Relaxed structures from a DFT study of Al on Pt's site in a stack of monoclinic HfO2(010) between Pt(111) electrodes

They can include metastable forms and reference structures, such as a clean host or a free molecule. Learned potentials proposed many of the starting structures, and made any amorphous part.

A periodic cell (AlHf56O112Pt79), relaxed in r2SCAN:
248
Lattice="10.9768 0 0 3.1423 9.7328 0 -0.1696 0.1661 30.4492" pbc="T T T"
Pt 6.249 4.597 0.007
Pt 11.851 4.746 0.013
Pt 6.656 9.637 0.031
Pt 7.556 2.175 0.076
Pt 10.305 2.294 0.064
Pt 9.064 4.772 0.073
Pt 5.141 7.125 0.108
Pt 10.562 7.223 0.062
Pt 3.803 9.646 0.124
Pt 9.339 9.603 0.063
Pt 12.001 9.56 0.113
Pt 2.345 7.162 0.206
Pt 0.73 1.498 2.328
Pt 3.474 1.453 2.294
Pt 4.923 3.845 2.251
Pt 2.185 3.894 2.256
Pt 7.691 3.856 2.339
Pt 3.703 6.281 2.32
Pt 6.445 6.282 2.277
Pt 5.161 8.791 2.326
Pt 6.177 1.431 2.4
Pt 10.426 3.905 2.354
Pt 9.172 6.318 2.381
Pt 11.911 6.34 2.422
Pt 7.905 8.74 2.393
Pt 8.952 1.449 2.46
Pt 10.634 8.767 2.478
Pt 13.389 8.763 2.454
Pt 3.56 3.009 4.549
Pt 5.054 5.446 4.542
Pt 2.095 0.589 4.648
Pt 6.318 3.002 4.591
Pt 11.792 3.028 4.62
Pt 2.32 5.45 4.609
Pt 7.803 5.478 4.595
Pt 6.513 7.894 4.589
Pt 4.817 0.567 4.693
Pt 10.338 0.599 4.721
Pt 9.061 3.042 4.692
Pt 10.548 5.467 4.694
Pt 3.784 7.887 4.652
Pt 9.289 7.906 4.683
Pt 12.041 7.905 4.743
Pt 7.598 0.612 4.776
Pt 3.684 4.614 6.803
Pt 6.472 4.624 6.777
Pt 5.187 7.064 6.834
Pt 2.201 2.131 6.912
Pt 4.915 2.147 6.88
Pt 11.913 4.601 6.931
Pt 7.948 7.048 6.884
Pt 7.735 2.226 7.025
Pt 10.433 2.175 6.999
Pt 9.186 4.617 6.976
Pt 2.445 7.039 7.016
Pt 10.653 7.054 6.998
Pt 3.852 9.449 6.952
Pt 9.357 9.477 7.005
Pt 6.618 9.476 7.066
Pt 12.103 9.479 7.09
Pt 5.128 3.827 8.979
Pt 6.254 1.373 9.146
Pt 2.408 3.738 9.076
Pt 6.534 6.206 9.089
Pt 0.782 1.234 9.172
Pt 3.785 6.226 9.233
Al 3.514 1.252 9.267
Pt 12.049 6.243 9.294
Pt 7.913 8.48 9.284
Pt 5.168 8.577 9.329
Pt 10.715 8.68 9.325
Pt 10.588 3.802 9.398
Pt 7.883 3.902 9.35
Pt 9.39 6.191 9.525
Pt 13.455 8.631 9.498
Pt 9.03 1.372 9.578
O 3.568 0.912 11.04
O 6.32 1.812 11.107
O 2.451 3.655 11.103
O 0.88 1.257 11.209
O 4.38 5.982 11.2
O 7.534 4.38 11.408
O 7.78 7.998 11.408
O 10.299 8.878 11.396
Hf 11.539 3.122 11.737
Hf 6.356 6.159 11.807
Hf 12.356 8.849 11.929
Hf 5.329 0.29 11.97
Hf 7.922 2.537 12.211
Hf 9.582 7.009 12.211
Hf 5.225 9.699 12.243
Hf 3.502 4.657 12.477
O 11.675 7.173 12.728
O 9.96 2.492 12.848
O 5.49 4.814 13.079
O 3.071 9.047 13.165
O 8.544 0.477 13.333
O 5.447 7.776 13.255
O 3.78 0.14 13.361
O 1.467 4.121 13.367
O 7.78 6.475 13.393
O 6.208 1.619 13.46
O 10.073 5.436 13.455
O 1.43 1.352 13.637
O 3.852 3.014 13.622
O 9.249 8.603 13.622
O 3.001 6.106 13.742
O 7.764 3.529 13.94
Hf 10.401 1.081 14.346
Hf 11.946 5.874 14.388
Hf 5.715 3.405 14.545
Hf 7.287 8.255 14.501
Hf 3.857 7.599 14.797
Hf 7.01 0.298 14.927
Hf 2.309 2.714 14.932
Hf 8.58 5.121 14.911
O 12.778 7.493 15.417
O 11.202 2.571 15.52
O 6.531 4.984 15.614
O 8.183 9.756 15.679
O 8.896 0.844 15.878
O 10.484 5.689 15.946
O 5.744 8.114 15.893
O 3.42 9.377 15.91
O 1.846 4.505 15.985
O 8.129 6.915 16.026
O 6.546 2.027 16.078
O 4.214 3.252 16.065
O 4.143 6.238 16.349
O 10.484 8.591 16.341
O 2.62 1.298 16.354
O 8.889 3.79 16.443
Hf 10.914 3.9 17.04
Hf 12.489 8.764 16.98
Hf 4.64 1.432 17.087
Hf 6.186 6.33 17.059
Hf 8.094 2.247 17.514
Hf 3.373 4.68 17.48
Hf 9.667 7.095 17.486
Hf 4.929 9.52 17.46
O 10.118 2.356 18.146
O 11.71 7.217 18.102
O 5.381 4.825 18.182
O 6.943 9.651 18.173
O 1.475 4.085 18.509
O 7.737 6.522 18.537
O 3.04 8.953 18.47
O 8.519 0.428 18.571
O 6.164 1.651 18.578
O 3.817 2.868 18.63
O 10.101 5.31 18.611
O 5.374 7.738 18.59
O 1.481 1.137 18.955
O 7.741 3.581 18.996
O 3.044 6.017 18.987
O 9.343 8.44 18.985
Hf 10.429 0.996 19.621
Hf 11.997 5.888 19.627
Hf 7.299 8.309 19.647
Hf 5.713 3.457 19.655
Hf 6.984 0.261 20.075
Hf 2.286 2.666 20.068
Hf 8.557 5.127 20.09
Hf 3.847 7.554 20.063
O 4.962 0.114 20.749
O 11.242 2.524 20.731
O 12.782 7.442 20.722
O 6.532 4.98 20.766
O 8.886 0.823 21.089
O 4.192 3.265 21.126
O 10.461 5.722 21.118
O 5.765 8.124 21.105
O 1.822 4.473 21.171
O 8.109 6.91 21.224
O 3.415 9.351 21.174
O 6.524 2.037 21.258
O 8.901 3.734 21.526
O 4.175 6.204 21.548
O 2.642 1.314 21.56
O 10.427 8.663 21.606
Hf 10.892 3.892 22.199
Hf 6.193 6.348 22.237
Hf 12.472 8.786 22.226
Hf 4.649 1.467 22.259
Hf 3.349 4.655 22.634
Hf 8.072 2.218 22.694
Hf 9.656 7.134 22.688
Hf 4.952 9.526 22.657
O 10.1 2.369 23.333
O 5.342 4.843 23.363
O 11.679 7.251 23.356
O 7.018 9.65 23.366
O 3.802 2.876 23.727
O 1.44 4.072 23.705
O 10.076 5.304 23.715
O 7.745 6.6 23.745
O 5.385 7.732 23.732
O 3.035 8.921 23.674
O 8.502 0.433 23.768
O 6.173 1.626 23.858
O 7.68 3.671 24.014
O 1.513 1.126 24.148
O 2.986 6.014 24.109
O 9.419 8.396 24.341
Hf 10.436 0.99 24.788
Hf 5.681 3.463 24.8
Hf 11.963 5.846 24.781
Hf 7.356 8.37 24.875
Hf 8.516 5.162 25.171
Hf 3.891 7.483 25.186
Hf 2.311 2.689 25.283
Hf 7.048 0.241 25.449
O 6.56 4.963 25.882
O 11.285 2.428 25.965
O 12.863 7.189 26.144
O 8.177 9.829 26.065
O 8.934 0.712 26.208
O 4.207 3.127 26.215
O 10.359 5.682 26.189
O 5.76 8.121 26.197
O 3.426 9.217 26.24
O 8.914 3.552 26.334
O 1.75 4.426 26.373
O 4.247 6.04 26.644
O 8.085 6.895 26.603
O 6.561 2.021 26.734
O 2.606 1.341 26.78
O 10.596 8.529 27.083
Hf 10.697 3.793 27.33
Hf 6.198 6.307 27.427
Hf 4.565 1.527 27.469
Hf 12.671 8.949 27.467
Hf 4.991 9.434 27.748
Hf 2.617 5.643 27.811
Hf 9.791 6.829 27.923
Hf 7.763 3.178 28.005
O 6.303 4.568 28.416
O 8.932 4.966 28.388
O 11.493 5.429 28.393
O 9.699 2.486 28.505
O 6.893 9.632 28.467
O 2.191 7.389 28.634
O 5.034 7.537 28.558
O 3.219 9.86 28.576
Pt 4.697 2.391 30.133
Pt 3.391 4.788 30.206
Pt 1.966 2.47 30.335
Pt 7.72 7.343 30.398

A periodic cell (AlHf56O112Pt79), relaxed in r2SCAN:
248
Lattice="10.9768 0 0 3.1423 9.7328 0 -0.1696 0.1661 30.4492" pbc="T T T"
Pt 6.24 4.62 0.014
Pt 11.843 4.765 0.009
Pt 6.646 9.654 0.041
Pt 7.547 2.198 0.086
Pt 10.295 2.312 0.067
Pt 9.06 4.788 0.074
Pt 5.135 7.156 0.107
Pt 10.554 7.25 0.06
Pt 9.331 9.627 0.064
Pt 11.992 9.583 0.106
Pt 3.797 9.673 0.121
Pt 2.338 7.188 0.198
Pt 2.174 3.919 2.249
Pt 0.718 1.523 2.332
Pt 3.462 1.483 2.311
Pt 4.914 3.877 2.257
Pt 7.679 3.887 2.349
Pt 3.7 6.316 2.31
Pt 6.441 6.321 2.277
Pt 5.156 8.829 2.327
Pt 6.166 1.463 2.416
Pt 10.414 3.94 2.353
Pt 9.164 6.359 2.371
Pt 11.901 6.374 2.409
Pt 7.902 8.779 2.391
Pt 13.376 8.794 2.45
Pt 8.941 1.48 2.469
Pt 10.627 8.803 2.483
Pt 5.06 5.489 4.534
Pt 3.545 3.047 4.554
Pt 6.31 3.047 4.606
Pt 11.784 3.061 4.61
Pt 2.321 5.508 4.57
Pt 7.803 5.531 4.584
Pt 3.779 7.938 4.636
Pt 6.508 7.943 4.588
Pt 2.088 0.634 4.678
Pt 4.809 0.613 4.722
Pt 10.321 0.637 4.728
Pt 9.055 3.088 4.703
Pt 10.54 5.517 4.689
Pt 9.278 7.954 4.686
Pt 7.583 0.65 4.789
Pt 12.03 7.942 4.757
Pt 3.677 4.693 6.759
Pt 6.461 4.678 6.786
Pt 5.157 7.118 6.825
Pt 4.889 2.206 6.894
Pt 11.911 4.699 6.866
Pt 7.929 7.096 6.885
Pt 2.203 2.194 6.976
Pt 10.438 2.243 7
Pt 7.723 2.275 7.026
Pt 9.188 4.674 6.976
Pt 2.418 7.094 7.041
Pt 10.647 7.105 7.032
Pt 3.831 9.499 6.953
Pt 9.32 9.527 7.026
Pt 6.589 9.521 7.079
Pt 12.077 9.536 7.093
Pt 4.998 3.876 8.987
Pt 2.187 4.078 9.021
Pt 6.472 6.262 9.079
Pt 0.778 1.33 9.166
Pt 6.229 1.472 9.156
Pt 7.796 3.94 9.32
Pt 3.713 6.348 9.263
Pt 7.863 8.548 9.292
Pt 5.133 8.635 9.311
Pt 10.659 8.78 9.323
Pt 10.508 3.886 9.471
Pt 9.289 6.249 9.485
Pt 11.945 6.405 9.539
Pt 13.415 8.732 9.496
Pt 9.007 1.453 9.581
Al 3.367 2.061 9.848
O 3.574 0.828 11.082
O 6.286 1.802 11.136
O 2.651 3.323 11.074
O 0.893 1.206 11.209
O 4.382 5.983 11.208
O 7.51 4.372 11.402
O 7.772 7.981 11.425
O 10.293 8.875 11.408
Hf 11.544 3.074 11.726
Hf 6.365 6.143 11.803
Hf 12.352 8.828 11.93
Hf 5.342 0.248 12.008
Hf 7.925 2.528 12.182
Hf 9.592 6.981 12.202
Hf 5.211 9.641 12.274
Hf 3.52 4.627 12.442
O 9.983 2.467 12.822
O 11.663 7.189 12.787
O 5.48 4.791 13.075
O 3.083 9.022 13.16
O 8.556 0.467 13.33
O 1.496 4.127 13.264
O 5.449 7.733 13.27
O 3.772 0.102 13.392
O 10.084 5.405 13.446
O 7.791 6.447 13.392
O 6.21 1.589 13.479
O 1.435 1.331 13.632
O 3.86 2.998 13.621
O 9.253 8.576 13.63
O 3.015 6.068 13.733
O 7.778 3.505 13.925
Hf 10.407 1.054 14.344
Hf 11.96 5.849 14.377
Hf 5.726 3.382 14.544
Hf 7.299 8.219 14.515
Hf 3.864 7.556 14.804
Hf 7.022 0.276 14.933
Hf 2.326 2.68 14.927
Hf 8.594 5.094 14.903
O 12.795 7.455 15.425
O 11.209 2.563 15.493
O 6.543 4.962 15.608
O 8.2 9.725 15.694
O 8.91 0.82 15.876
O 10.499 5.665 15.94
O 5.753 8.085 15.904
O 3.43 9.354 15.902
O 1.861 4.472 15.958
O 8.143 6.883 16.03
O 6.56 2.005 16.081
O 4.228 3.223 16.064
O 2.629 1.277 16.347
O 4.156 6.205 16.347
O 10.501 8.563 16.338
O 8.899 3.767 16.439
Hf 10.924 3.879 17.031
Hf 12.501 8.74 16.979
Hf 4.654 1.409 17.091
Hf 6.199 6.302 17.064
Hf 8.105 2.229 17.516
Hf 3.382 4.652 17.478
Hf 9.679 7.073 17.488
Hf 4.938 9.496 17.461
O 10.132 2.333 18.135
O 11.72 7.197 18.103
O 5.389 4.8 18.181
O 6.947 9.633 18.176
O 1.486 4.067 18.495
O 7.747 6.503 18.539
O 3.051 8.932 18.466
O 8.53 0.408 18.569
O 6.174 1.632 18.58
O 3.825 2.846 18.63
O 10.111 5.287 18.606
O 5.383 7.715 18.59
O 1.489 1.118 18.952
O 7.752 3.562 18.996
O 3.055 5.995 18.983
O 9.351 8.423 18.981
Hf 10.438 0.978 19.62
Hf 12.007 5.867 19.626
Hf 5.722 3.437 19.66
Hf 7.307 8.291 19.65
Hf 6.992 0.243 20.075
Hf 2.293 2.647 20.068
Hf 8.566 5.111 20.091
Hf 3.855 7.534 20.064
O 11.248 2.511 20.725
O 12.79 7.424 20.72
O 6.539 4.964 20.766
O 8.113 9.829 20.75
O 8.894 0.808 21.086
O 4.199 3.249 21.126
O 10.469 5.707 21.113
O 5.772 8.108 21.105
O 1.83 4.455 21.166
O 8.117 6.894 21.224
O 3.423 9.334 21.17
O 6.531 2.02 21.257
O 8.906 3.72 21.526
O 4.182 6.186 21.547
O 2.647 1.298 21.558
O 10.435 8.646 21.602
Hf 10.897 3.879 22.198
Hf 6.199 6.334 22.239
Hf 12.478 8.772 22.225
Hf 4.655 1.453 22.262
Hf 3.354 4.642 22.637
Hf 8.077 2.207 22.696
Hf 9.661 7.122 22.691
Hf 4.956 9.512 22.66
O 10.104 2.358 23.331
O 5.347 4.831 23.365
O 11.684 7.24 23.354
O 7.02 9.639 23.367
O 3.806 2.863 23.727
O 1.444 4.064 23.701
O 10.079 5.292 23.711
O 7.748 6.59 23.744
O 5.387 7.718 23.733
O 3.041 8.912 23.671
O 8.507 0.421 23.765
O 6.177 1.616 23.858
O 7.684 3.661 24.014
O 1.515 1.119 24.144
O 2.991 6.003 24.11
O 9.422 8.39 24.337
Hf 10.439 0.981 24.788
Hf 5.686 3.453 24.806
Hf 11.966 5.837 24.783
Hf 7.359 8.36 24.881
Hf 8.518 5.154 25.172
Hf 3.892 7.474 25.191
Hf 2.311 2.683 25.282
Hf 7.048 0.233 25.45
O 6.564 4.954 25.89
O 11.285 2.423 25.965
O 12.864 7.184 26.14
O 8.179 9.823 26.067
O 8.933 0.71 26.205
O 4.206 3.126 26.215
O 10.359 5.677 26.185
O 5.76 8.12 26.197
O 3.423 9.212 26.238
O 8.915 3.545 26.334
O 1.75 4.42 26.374
O 4.25 6.036 26.65
O 8.085 6.896 26.593
O 6.559 2.022 26.731
O 2.608 1.334 26.77
O 10.596 8.526 27.078
Hf 10.695 3.79 27.33
Hf 6.203 6.309 27.436
Hf 4.564 1.527 27.47
Hf 12.668 8.951 27.469
Hf 4.986 9.437 27.748
Hf 2.616 5.641 27.812
Hf 9.787 6.828 27.925
Hf 7.757 3.183 28.006
O 6.296 4.569 28.422
O 8.923 4.97 28.381
O 11.488 5.434 28.389
O 9.691 2.493 28.509
O 6.882 9.647 28.474
O 2.195 7.391 28.628
O 5.031 7.543 28.556
O 3.214 9.871 28.571
Pt 4.687 2.409 30.135
Pt 3.384 4.807 30.213
Pt 1.957 2.49 30.33
Pt 7.714 7.357 30.368
